Relaxed surfaces of GaFe4Mn (P3m1)

Miller indices refer to the conventional cell with roughly a = 4.1 Å, c = 5.0 Å. A slab's termination, or an adsorbate's site, needn't be the most stable one. Unless it was free, the lattice is the bulk crystal's, which may come from another functional.

A (0001) slab (12 Fe, 3 Ga and 3 Mn atoms, net moment 39.9 μB), relaxed in r2SCAN with the first 6 atoms held:
18
Lattice="4.0795 0 0 -2.0398 3.533 0 0 0 28.3651" pbc="T T F"
Ga 0 0 12.151
Fe 0 2.355 12.996
Mn 2.04 1.178 13.745
Fe 0 0 14.648
Fe 0 2.355 15.472
Fe 2.04 1.178 16.214
Ga 0 0 7.195
Fe 0 2.355 7.751
Mn 2.04 1.178 8.642
Fe 0 0 9.662
Fe 0 2.355 10.434
Fe 2.04 1.178 11.184
Ga 0 0 17.203
Fe 0 2.355 17.936
Mn 2.04 1.178 18.777
Fe 0 0 19.884
Fe 0 2.355 20.313
Fe 2.04 1.178 21.212

A (0001) slab (24 Fe, 6 Ga and 6 Mn atoms, net moment 80.7 μB), relaxed in r2SCAN with the first 14 atoms held:
36
Lattice="4.0795 0 0 0 7.0659 0 0 0 29.314" pbc="T T F"
Ga 0 0 12.151
Ga 2.04 3.533 12.151
Fe 0 2.355 12.996
Fe 2.04 5.888 12.996
Mn 2.04 1.178 13.745
Mn 0 4.711 13.745
Fe 0 0 14.648
Fe 2.04 3.533 14.648
Fe 0 2.355 15.472
Fe 2.04 5.888 15.472
Fe 2.04 1.178 16.214
Fe 0 4.711 16.214
Ga 0 0 17.163
Ga 2.04 3.533 17.163
Ga 0 6.991 7.218
Fe 2.04 5.653 7.791
Fe 0 2.489 8.059
Mn 2.04 1.001 8.523
Mn 0 4.853 8.859
Fe 2.04 3.483 9.406
Fe 0 0.089 9.707
Fe 0 2.39 10.453
Fe 2.04 5.873 10.454
Fe 2.04 1.176 11.178
Fe 0 4.724 11.273
Fe 2.04 5.887 17.933
Fe 0 2.365 17.995
Mn 2.04 1.147 18.792
Mn 0 4.758 18.792
Fe 2.04 3.501 19.619
Fe 0 0.059 19.944
Fe 2.04 5.806 20.353
Fe 0 2.476 20.51
Fe 2.04 1.06 21.26
Fe 0 4.875 21.369
Ga 2.04 3.571 22.04

A (10-11) slab (16 Fe, 4 Ga and 4 Mn atoms, net moment 54.9 μB), relaxed in r2SCAN with the first 12 atoms held:
24
Lattice="4.0795 0 0 2.0398 6.1315 0 0 0 24.4519" pbc="T T F"
Fe 4.08 6.088 10.028
Fe 4.08 2.101 10.099
Fe 2.04 4.129 10.088
Ga 4.08 0.053 11.537
Mn 2.04 2.034 11.493
Fe 4.08 4.124 11.525
Fe 2.04 4.052 12.915
Fe 2.04 0.065 12.986
Fe 4.08 2.094 12.975
Fe 2.04 2.088 14.412
Ga 4.08 4.149 14.424
Mn 2.04 6.13 14.38
Fe 2.04 0.028 7.148
Fe 4.08 1.871 7.07
Fe 2.04 4.362 7.099
Mn 4.08 4.029 8.534
Fe 4.08 0.061 8.65
Ga 2.04 2.128 8.6
Fe 4.08 2.042 15.817
Fe 2.04 0.03 15.881
Fe 2.04 4.179 15.927
Fe 4.08 0.09 17.189
Ga 2.04 2.087 17.245
Mn 4.08 4.072 17.489

A (01-12) slab (20 Fe, 5 Ga and 5 Mn atoms, net moment 69.1 μB), relaxed in r2SCAN with the first 6 atoms held:
30
Lattice="4.0795 0 0 0 8.6626 0 0 0 22.556" pbc="T T F"
Fe 2.04 1.447 11.243
Ga 0 5.784 11.236
Fe 2.04 7.233 11.228
Fe 0 2.884 11.252
Fe 2.04 4.274 11.328
Mn 0 8.627 11.298
Mn 0 2.883 6.867
Ga 0 8.575 6.9
Fe 2.04 4.495 7.179
Fe 2.04 7.205 7.244
Fe 2.04 1.264 7.259
Fe 0 5.835 7.266
Fe 0 1.39 9.127
Fe 0 4.316 9.119
Ga 2.04 2.905 9.203
Fe 0 7.273 9.203
Mn 2.04 5.756 9.281
Fe 2.04 8.64 9.254
Ga 2.04 -0.001 13.251
Fe 0 1.444 13.271
Mn 2.04 2.813 13.318
Fe 2.04 5.797 13.33
Fe 0 4.33 13.356
Fe 0 7.17 13.378
Fe 0 0.01 15.22
Fe 2.04 4.263 15.213
Fe 2.04 1.366 15.419
Ga 0 2.8 15.446
Fe 2.04 7.335 15.385
Mn 0 5.781 15.544

A (01-11) slab (16 Fe, 4 Ga and 4 Mn atoms, net moment 54.6 μB), relaxed in r2SCAN with the first 10 atoms held:
24
Lattice="4.0795 0 0 -2.0398 6.1315 0 0 0 25.388" pbc="T T F"
Fe 0 5.457 10.516
Fe 0 0.61 11.05
Ga 2.04 2.064 11.466
Fe 0 3.433 11.942
Mn 2.04 4.724 12.473
Fe 2.04 0.009 12.915
Fe 0 1.361 13.403
Fe 2.04 2.646 13.938
Ga 0 4.1 14.354
Fe 2.04 5.469 14.829
Fe 0 2.25 7.265
Fe 2.04 3.502 7.773
Fe 0 4.747 8.135
Ga 0 0.014 8.535
Fe 2.04 1.352 8.896
Mn 0 2.689 9.593
Fe 2.04 4.138 10.078
Mn 2.04 0.646 15.307
Fe 0 2.03 15.887
Fe 2.04 3.438 16.388
Fe 0 4.831 16.755
Ga 2.04 5.972 17.405
Fe 2.04 1.251 17.598
Mn 0 2.87 18.283

A (11-20) slab (24 Fe, 6 Ga and 6 Mn atoms, net moment 84.1 μB), relaxed in r2SCAN:
36
Lattice="5.0113 0 0 0 7.0659 0 0 0 24.4788" pbc="T T F"
Mn 1.884 2.231 6.539
Ga 0.429 6.944 6.826
Fe 3.33 4.561 7.099
Fe 0.836 4.477 7.218
Fe 2.957 7.057 7.182
Fe 4.331 2.258 7.263
Fe 0.821 1.286 8.975
Fe 2.319 3.473 9.002
Fe 4.154 5.987 8.982
Mn 1.671 5.943 9.098
Fe 3.288 1.238 9.243
Ga 4.812 3.589 9.351
Ga 4.954 0.092 11.109
Fe 3.214 4.774 11.137
Mn 1.479 2.409 11.191
Fe 0.754 4.802 11.241
Fe 2.434 0.063 11.262
Fe 3.942 2.41 11.336
Fe 3.942 5.943 13.143
Fe 0.754 1.269 13.238
Fe 2.434 3.596 13.217
Fe 3.214 1.241 13.342
Mn 1.479 5.942 13.287
Ga 4.954 3.625 13.369
Ga 4.812 0.056 15.128
Fe 3.288 4.771 15.236
Mn 1.671 2.41 15.381
Fe 4.154 2.454 15.497
Fe 0.821 4.819 15.503
Fe 2.319 7.006 15.477
Fe 4.331 5.791 17.215
Fe 0.836 0.944 17.261
Fe 2.957 3.524 17.297
Fe 3.33 1.028 17.379
Ga 0.429 3.411 17.653
Mn 1.884 5.764 17.94

A (10-12) slab (20 Fe, 5 Ga and 5 Mn atoms, net moment 69.4 μB), relaxed in r2SCAN with the first 12 atoms held:
30
Lattice="4.0795 0 0 0 8.6626 0 0 0 24.4743" pbc="T T F"
Fe 0 0.449 10.446
Mn 2.04 4.802 10.476
Fe 2.04 2.448 11.228
Fe 0 6.761 11.203
Ga 2.04 0.038 11.901
Fe 0 4.364 11.894
Mn 0 1.92 12.52
Fe 2.04 6.23 12.49
Fe 2.04 3.879 13.247
Fe 0 8.228 13.271
Fe 2.04 1.482 13.938
Ga 0 5.818 13.945
Fe 2.04 0.005 7.106
Fe 0 1.488 7.778
Ga 2.04 5.953 7.784
Fe 2.04 3.422 8.29
Mn 0 7.627 8.314
Fe 0 5.143 8.968
Fe 2.04 1.056 9.197
Ga 0 2.881 9.874
Fe 2.04 7.271 9.878
Fe 0 3.364 14.568
Mn 2.04 7.662 14.6
Fe 0 1.001 15.27
Fe 2.04 5.253 15.324
Ga 2.04 2.882 16.018
Fe 0 7.31 16.072
Fe 2.04 0.352 16.624
Mn 0 4.743 16.801
Fe 2.04 6.644 17.211

A (10-10) slab (12 Fe, 3 Ga and 3 Mn atoms, net moment 41.6 μB), relaxed in r2SCAN with the first 6 atoms held:
18
Lattice="4.0795 0 0 0 5.0113 0 0 0 23.7012" pbc="T T F"
Ga 2.04 0.035 10.673
Fe 2.04 2.532 10.673
Fe 0 0.88 11.851
Fe 0 3.355 11.851
Mn 2.04 1.629 13.028
Fe 2.04 4.097 13.028
Fe 0 2.429 7.236
Ga 0 4.93 7.25
Fe 2.04 1.013 8.139
Fe 2.04 3.443 8.303
Mn 0 1.586 9.484
Fe 0 4.039 9.535
Ga 0 0.062 14.12
Fe 0 2.56 14.273
Fe 2.04 3.436 15.396
Fe 2.04 0.931 15.536
Fe 0 4.643 16.522
Mn 0 2.122 16.793

A (10-13) slab (28 Fe, 7 Ga and 7 Mn atoms, net moment 96.9 μB), relaxed in r2SCAN with the first 17 atoms held:
42
Lattice="4.0795 0 0 2.0398 11.7239 0 0 0 25.5786" pbc="T T F"
Fe 2.04 8.899 10.888
Fe 2.04 6.418 11.15
Mn 2.04 3.903 11.341
Fe 2.04 1.454 11.67
Ga 4.08 10.687 11.913
Fe 4.08 8.152 12.062
Fe 4.08 5.706 12.398
Fe 4.08 3.224 12.66
Mn 4.08 0.709 12.851
Fe 2.04 9.984 13.181
Ga 2.04 7.493 13.424
Fe 2.04 4.958 13.572
Fe 2.04 2.512 13.908
Fe 2.04 0.03 14.171
Mn 4.08 9.239 14.361
Fe 4.08 6.79 14.691
Ga 4.08 4.299 14.934
Fe 4.08 11.615 7.175
Ga 4.08 8.937 7.328
Fe 4.08 1.19 8.104
Mn 2.04 10.357 8.194
Fe 2.04 7.844 8.322
Ga 2.04 5.41 8.869
Fe 2.04 2.886 8.953
Fe 2.04 0.441 9.445
Mn 4.08 7.085 9.711
Fe 4.08 9.64 9.68
Fe 4.08 4.499 9.946
Ga 4.08 2.105 10.43
Fe 2.04 11.33 10.551
Fe 4.08 1.783 15.118
Fe 2.04 11.07 15.412
Fe 2.04 8.639 15.844
Mn 2.04 6.003 15.898
Fe 2.04 3.489 16.205
Ga 2.04 1.041 16.466
Fe 4.08 10.2 16.634
Fe 4.08 7.726 16.804
Fe 4.08 5.349 17.304
Mn 4.08 2.706 17.573
Fe 2.04 6.974 18.093
Fe 2.04 4.514 18.32

A (10-14) slab (36 Fe, 9 Ga and 9 Mn atoms, net moment 124.6 μB), relaxed in r2SCAN with the first 18 atoms held:
54
Lattice="4.0795 0 0 0 14.9941 0 0 0 26.0684" pbc="T T F"
Mn 0 6.659 11.791
Fe 0 11.676 11.844
Fe 0 14.144 11.756
Ga 0 1.687 11.863
Fe 0 4.189 11.872
Fe 0 9.181 11.855
Fe 2.04 10.814 12.937
Mn 2.04 3.329 12.972
Fe 2.04 5.851 13.036
Fe 2.04 8.346 13.024
Ga 2.04 13.351 13.044
Fe 2.04 0.859 13.053
Fe 0 7.484 14.118
Mn 0 -0.001 14.152
Fe 0 2.521 14.216
Fe 0 5.016 14.205
Ga 0 10.021 14.225
Fe 0 12.523 14.234
Ga 0 0.472 7.109
Fe 0 3.162 7.23
Fe 2.04 14.291 8.008
Mn 2.04 1.797 8.114
Fe 2.04 4.339 8.293
Ga 2.04 11.839 8.346
Fe 0 10.827 9.248
Fe 0 5.893 9.307
Mn 0 13.365 9.326
Fe 0 0.912 9.516
Ga 0 8.383 9.495
Fe 0 3.431 9.55
Fe 2.04 7.39 10.473
Mn 2.04 9.971 10.498
Fe 2.04 0.038 10.632
Fe 2.04 2.481 10.572
Ga 2.04 4.971 10.706
Fe 2.04 12.531 10.707
Fe 2.04 4.167 15.338
Fe 2.04 1.723 15.395
Ga 2.04 6.682 15.421
Fe 2.04 9.15 15.354
Mn 2.04 11.656 15.369
Fe 2.04 14.273 15.595
Fe 0 13.262 16.423
Fe 0 0.721 16.546
Mn 0 8.265 16.531
Ga 0 3.277 16.607
Fe 0 5.732 16.591
Fe 0 10.871 16.773
Fe 2.04 9.888 17.608
Fe 2.04 12.425 17.653
Mn 2.04 4.823 17.878
Fe 2.04 7.476 17.876
Fe 0 6.545 18.794
Fe 0 9.014 18.811

A (11-21) slab (24 Fe, 6 Ga and 6 Mn atoms, net moment 82.3 μB), relaxed in r2SCAN with the first 14 atoms held:
36
Lattice="6.4619 0 0 2.5987 5.9163 0 0 0 25.297" pbc="T T F"
Ga 7.8 5.093 10.6
Fe 3.281 3.549 10.919
Mn 5.15 1.956 11.201
Fe 0.676 0.441 11.541
Fe 5.201 4.802 11.852
Fe 7.064 3.206 12.131
Ga 2.626 1.715 12.489
Fe 4.569 0.17 12.808
Mn 2.574 4.494 13.09
Fe 4.562 2.979 13.431
Fe 6.488 1.424 13.741
Fe 4.489 5.744 14.021
Ga 6.512 4.252 14.378
Fe 1.993 2.708 14.697
Mn 6.235 3.03 7.239
Fe 4.151 4.715 7.154
Fe 1.657 1.294 7.814
Fe 6.285 5.637 8.061
Fe 1.859 4.149 8.275
Ga 3.826 2.542 8.573
Fe 5.841 0.97 8.827
Mn 3.824 5.361 9.386
Fe 5.797 3.827 9.644
Fe 1.28 2.309 9.95
Fe 3.18 0.695 10.209
Mn 3.877 1.089 14.993
Fe 8.488 5.487 15.353
Fe 3.949 3.934 15.617
Fe 5.833 2.346 15.867
Ga 1.359 0.921 16.309
Fe 5.855 5.299 16.743
Mn 7.781 3.632 17.065
Fe 3.416 2.101 17.184
Fe 5.347 0.615 17.428
Fe 3.47 4.794 17.761
Ga 5.395 3.263 18.105

A (11-22) slab (28 Fe, 7 Ga and 7 Mn atoms, net moment 96.3 μB), relaxed in r2SCAN with the first 16 atoms held:
42
Lattice="6.4619 0 0 0 7.0659 0 0 0 25.3339" pbc="T T F"
Mn 5.15 2.355 10.776
Fe 1.89 5.888 10.753
Fe 5.85 0 11.347
Ga 2.626 3.533 11.352
Fe 3.281 1.178 11.886
Fe 0.027 4.711 11.866
Fe 0.602 2.355 12.335
Mn 3.862 5.888 12.358
Ga 1.338 0 12.934
Fe 4.562 3.533 12.929
Fe 5.201 1.178 13.448
Fe 1.993 4.711 13.468
Mn 2.574 2.355 13.94
Fe 5.776 5.888 13.917
Fe 3.274 0 14.51
Ga 0.05 3.533 14.516
Fe 0.588 5.223 7.165
Mn 1.342 2.653 7.418
Fe 4.459 6.087 7.617
Ga 5.17 3.649 8.034
Fe 1.879 0.12 8.174
Fe 5.872 1.201 8.533
Fe 2.605 4.756 8.671
Fe 3.266 2.319 9.037
Mn 6.39 5.958 9.249
Fe 0.662 3.568 9.732
Ga 3.895 0.025 9.807
Fe 1.33 1.217 10.265
Fe 4.543 4.711 10.28
Fe 3.918 4.715 15.015
Fe 0.7 1.185 15.126
Fe 4.509 2.348 15.496
Mn 1.276 5.843 15.526
Fe 1.99 3.47 16.064
Ga 5.2 0.04 16.165
Fe 2.661 1.195 16.606
Fe 5.813 4.774 16.746
Fe 3.218 5.847 17.093
Mn 6.405 2.335 17.319
Ga 3.914 3.471 17.625
Fe 0.856 6.832 17.642
Fe 1.443 4.523 18.047

A (20-21) slab (28 Fe, 7 Ga and 7 Mn atoms, net moment 96.7 μB), relaxed in r2SCAN with the first 16 atoms held:
42
Lattice="4.0795 0 0 2.0398 10.6271 0 0 0 25.6604" pbc="T T F"
Mn 4.08 5.479 10.727
Fe 2.04 9.891 11.034
Ga 2.04 3.585 11.308
Fe 4.08 7.808 11.548
Fe 4.08 1.598 11.856
Fe 2.04 5.94 12.138
Mn 4.08 10.206 12.393
Fe 4.08 3.99 12.7
Ga 2.04 8.311 12.974
Fe 2.04 1.907 13.214
Fe 4.08 6.325 13.522
Fe 4.08 0.039 13.804
Mn 2.04 4.305 14.059
Fe 4.08 8.716 14.366
Ga 4.08 2.41 14.64
Fe 2.04 6.633 14.88
Mn 2.04 6.504 7.154
Fe 4.08 2.168 7.255
Fe 2.04 0.454 7.584
Ga 4.08 4.716 7.955
Fe 2.04 8.921 8.117
Fe 2.04 2.795 8.518
Fe 4.08 7.162 8.684
Mn 4.08 0.677 9.062
Fe 2.04 5.194 9.35
Ga 4.08 9.491 9.639
Fe 4.08 3.054 9.849
Fe 2.04 7.52 10.135
Fe 2.04 1.216 10.487
Fe 2.04 0.424 15.198
Fe 4.08 4.748 15.56
Mn 2.04 9.054 15.786
Fe 2.04 2.851 16.109
Ga 4.08 7.178 16.204
Fe 4.08 0.849 16.583
Fe 2.04 5.233 16.965
Fe 4.08 9.433 17.248
Mn 4.08 3.301 17.739
Fe 2.04 7.586 17.8
Ga 2.04 1.189 17.964
Fe 4.08 6.011 18.329
Fe 2.04 10.057 18.424

A (12-32) slab (36 Fe, 9 Ga and 9 Mn atoms, net moment 124.6 μB), relaxed in r2SCAN with the first 18 atoms held:
54
Lattice="6.4619 0 0 1.3109 9.485 0 0 0 23.7655" pbc="T T F"
Fe 3.258 0.015 10.675
Ga 1.315 1.591 10.68
Fe 5.753 3.124 10.733
Fe 3.89 4.744 10.69
Fe 1.964 6.33 10.684
Mn 6.437 7.882 10.716
Fe 5.827 0.532 11.862
Mn 3.839 2.085 11.894
Fe 1.97 3.702 11.854
Ga 6.489 5.279 11.858
Fe 4.465 6.812 11.912
Fe 2.602 8.432 11.868
Fe 6.465 2.634 13.046
Fe 4.539 4.22 13.041
Fe 7.144 7.389 13.032
Ga 5.201 8.966 13.037
Fe 1.867 1.014 13.09
Mn 2.551 5.772 13.073
Mn 5.391 6.308 6.97
Fe 3.158 7.498 7.08
Fe 4.706 1.397 7.246
Fe 1.042 4.723 7.175
Ga 1.472 9.327 7.165
Fe 2.729 3.014 7.279
Mn 2.519 0.425 8.193
Fe 0.606 2.104 8.176
Ga 5.227 3.748 8.169
Fe 3.228 5.301 8.238
Fe 5.868 8.49 8.291
Fe 1.262 6.867 8.402
Fe 5.204 1.026 9.54
Fe 3.319 2.603 9.489
Mn 1.289 4.161 9.509
Fe 5.827 5.796 9.461
Ga 3.933 7.401 9.521
Fe 1.911 8.903 9.595
Fe 4.521 1.634 14.145
Ga 2.557 3.204 14.2
Fe 5.157 6.36 14.206
Fe 3.223 7.927 14.231
Fe 7.014 4.744 14.301
Mn 7.704 9.475 14.255
Fe 2.61 0.545 15.375
Fe 0.673 2.067 15.489
Mn 5.111 3.61 15.526
Fe 3.302 5.295 15.517
Ga 1.335 6.878 15.544
Fe 5.803 8.368 15.542
Ga 4.948 1.133 16.513
Fe 1.238 4.302 16.457
Fe 5.59 5.886 16.463
Fe 1.856 9.286 16.559
Fe 2.967 2.665 16.665
Mn 3.712 7.552 16.744
